Relaxed point defects in Tb2MgB3Zn3Ni9 (P6/mmm)

Each is one defect in a periodic cell, named by the atoms that it adds and removes. Nearby atoms may have rearranged, and its site needn't be the most stable one. Unless it was free, the lattice is the bulk crystal's, which may come from another functional.

One interstitial C atom (B6CMg2Ni18Tb4Zn6), relaxed in r2SCAN with the lattice free:
37
Lattice="0.0093 -0.0161 -6.6848 -4.6664 -7.6939 -0.012 -4.33 7.4999 0.0241" pbc="T T T"
B -7.555 -2.684 -6.68
B -6.007 -5.367 -6.534
Ni -6.819 -3.959 -5.382
Ni -2.345 -1.343 -5.388
Ni -4.608 -0.195 -5.355
Ni -6.655 1.168 -5.376
Ni -4.366 -4.795 -5.343
Ni -6.787 -1.44 -5.321
Ni -2.656 1.192 -5.331
Ni -6.518 3.702 -5.343
Ni -4.351 4.966 -5.309
C -5.561 -6.138 -5.109
Tb -4.689 -7.649 -3.395
Tb -4.536 -2.576 -3.375
Tb -4.492 2.449 -3.363
Zn -6.148 -5.122 -3.3
Zn -7.52 -2.745 -3.317
Zn -1.545 -2.485 -3.35
Zn -6.066 -0.096 -3.338
Zn -3.053 -0.1 -3.316
Zn -7.378 2.402 -3.304
Ni -2.293 -3.783 -1.361
Ni -4.585 -5.073 -1.305
Ni -6.76 -1.444 -1.349
Ni -2.298 -1.293 -1.318
Ni -4.569 -0.097 -1.349
Ni -6.722 1.152 -1.306
Ni -2.306 1.243 -1.293
Ni -4.361 4.941 -1.337
Ni -6.802 -3.99 -1.23
Tb -4.667 -7.688 -0.029
Mg -4.552 -2.544 -0.039
B -6.061 -0.179 -0.006
B -3.151 -0.083 -0.027
B -7.344 2.496 -0.014
Mg -4.513 2.479 -0.026
B -5.805 4.969 0.006
